Relaxed structures: β-Al0.25In0.25Ga1.5O3/β-Al1.25In0.25Ga0.5O3 on β-Al0.25In0.25Ga1.5O3(001)

Each layer is strained to the substrate's lattice, and an alloy is one ordered cell. In a superlattice, the layers' middles were held while the interfaces relaxed.

A superlattice of the two layers (Al16Ga19In5O60), relaxed in r2SCAN:
100
Lattice="12.38 0 0 0 3.07 0 5.6136 0 28.0762" pbc="T T T"
O 8.108 1.535 0.468
O 1.808 0 0.644
Ga 4.649 1.535 1.085
Ga 11.103 0 1.245
O 5.617 0 1.392
O 12.078 1.535 1.533
In 7.72 0 1.807
Al 1.522 1.535 1.784
O 3.331 1.535 2.406
O 9.782 0 2.575
O 1.357 0 3.162
O 7.621 1.535 3.335
Ga 3.224 0 3.826
Ga 9.591 1.535 4.002
O 5.156 0 4.144
O 11.503 1.535 4.303
Ga 6.142 1.535 4.456
Ga 12.483 0 4.575
O 2.884 1.535 4.987
O 9.281 0 5.152
O 6.764 1.535 6.149
O 12.885 0 6.379
Ga 3.29 1.535 6.775
Ga 9.753 0 6.937
O 4.266 0 7.057
O 10.739 1.535 7.196
In 6.372 0 7.487
Al 12.56 1.535 7.494
O 1.991 1.535 8.115
O 8.434 0 8.266
O 12.387 0 8.855
O 6.268 1.535 9.017
Ga 14.261 0 9.521
Ga 8.238 1.535 9.692
O 3.81 0 9.828
O 10.155 1.535 9.981
Ga 4.792 1.535 10.146
Ga 11.133 0 10.268
O 13.909 1.535 10.682
O 7.928 0 10.844
O 5.423 1.535 11.84
O 11.528 0 12.081
Ga 14.311 1.535 12.473
Ga 8.397 0 12.625
O 2.923 0 12.742
O 9.391 1.535 12.878
In 5.042 0 13.181
Al 11.207 1.535 13.193
O 13.008 1.535 13.824
O 7.107 0 13.989
O 11.035 0 14.602
O 4.973 1.535 14.72
Al 12.88 0 15.178
O 14.775 0 15.438
Al 6.932 1.535 15.369
O 8.821 1.535 15.604
Ga 3.396 1.535 15.741
Al 9.711 0 15.864
O 12.618 1.535 16.271
O 6.689 0 16.478
O 4.058 1.535 17.418
O 10.084 0 17.608
Ga 12.976 1.535 18.064
Al 7.073 0 18.213
O 13.961 0 18.351
O 7.96 1.535 18.464
Al 9.805 1.535 18.741
In 16.091 0 18.759
O 11.625 1.535 19.366
O 5.802 0 19.504
O 9.661 0 20.152
O 16.017 1.535 20.288
Al 11.507 0 20.721
Al 5.595 1.535 20.909
O 13.409 0 20.999
O 7.469 1.535 21.172
Ga 14.419 1.535 21.289
Al 8.354 0 21.424
O 11.248 1.535 21.816
O 5.346 0 22.014
O 15.086 1.535 22.964
O 8.733 0 23.161
Ga 11.619 1.535 23.606
Al 5.718 0 23.751
O 12.602 0 23.89
O 6.604 1.535 24.009
In 14.725 0 24.302
Al 8.451 1.535 24.291
O 10.274 1.535 24.913
O 16.826 0 25.038
O 8.31 0 25.702
O 14.656 1.535 25.828
Al 10.162 0 26.272
Al 16.628 1.535 26.431
O 12.066 0 26.554
O 6.121 1.535 26.733
Ga 13.076 1.535 26.857
Al 7.013 0 26.99
O 9.906 1.535 27.367
O 16.351 0 27.511
